Relaxed structures: TiNbCuAl3

In TiNbCuAl3, every Ti atom was replaced by Mo, Ta or W. Each began in the structure of TiNbCuAl3, and the atoms and the lattice relaxed within its symmetry.

TiNbCuAl3 (R3m), relaxed in LDA (Quantum ESPRESSO):
{"group": "R3m", "cell": {"a": 5.059, "c": 11.718}, "sites": [["Al", "9b", 0.0005, 0.5003, 0.5], ["Cu", "3a", 0, 0, 0.0001], ["Nb", "3a", 0, 0, 0.6219], ["Ti", "3a", 0, 0, 0.3781]]}

NbMoCuAl3 (R3m), relaxed in PBEsol (our DFT code):
{"group": "R3m", "cell": {"a": 5.062, "c": 11.633}, "sites": [["Al", "9b", 0.1667, 0.3334, 0.8332], ["Cu", "3a", 0, 0, 0.9998], ["Mo", "3a", 0, 0, 0.3789], ["Nb", "3a", 0, 0, 0.6216]]}

NbMoCuAl3 (R3m), relaxed in HSE06 (our DFT code):
{"group": "R3m", "cell": {"a": 5.076, "c": 11.655}, "sites": [["Al", "9b", 0.0002, 0.5001, 0.4998], ["Cu", "3a", 0, 0, 0.9998], ["Mo", "3a", 0, 0, 0.3801], ["Nb", "3a", 0, 0, 0.6205]]}

TaNbCuAl3 (R3m), relaxed in PBEsol (our DFT code):
{"group": "R3m", "cell": {"a": 5.095, "c": 11.846}, "sites": [["Al", "9b", 0.1667, 0.3334, 0.8334], ["Cu", "3a", 0, 0, 0.0001], ["Nb", "3a", 0, 0, 0.6215], ["Ta", "3a", 0, 0, 0.3783]]}

TaNbCuAl3 (R3m), relaxed in HSE06 (our DFT code):
{"group": "R3m", "cell": {"a": 5.114, "c": 11.905}, "sites": [["Al", "9b", 0.1667, 0.3334, 0.8334], ["Cu", "3a", 0, 0, 0.0001], ["Nb", "3a", 0, 0, 0.6216], ["Ta", "3a", 0, 0, 0.3782]]}

NbWCuAl3 (R3m), relaxed in PBEsol (our DFT code):
{"group": "R3m", "cell": {"a": 5.051, "c": 11.632}, "sites": [["Al", "9b", 0.1669, 0.3338, 0.8333], ["Cu", "3a", 0, 0, 0.9998], ["Nb", "3a", 0, 0, 0.6221], ["W", "3a", 0, 0, 0.3783]]}

NbWCuAl3 (R3m), relaxed in LDA (Quantum ESPRESSO):
{"group": "R3m", "cell": {"a": 5.006, "c": 11.533}, "sites": [["Al", "9b", 0.1669, 0.3338, 0.8333], ["Cu", "3a", 0, 0, 0.9998], ["Nb", "3a", 0, 0, 0.6224], ["W", "3a", 0, 0, 0.378]]}

NbWCuAl3 (R3m), relaxed in HSE06 (our DFT code):
{"group": "R3m", "cell": {"a": 5.066, "c": 11.656}, "sites": [["Al", "9b", 0.1668, 0.3336, 0.8332], ["Cu", "3a", 0, 0, 0.9998], ["Nb", "3a", 0, 0, 0.6213], ["W", "3a", 0, 0, 0.3792]]}
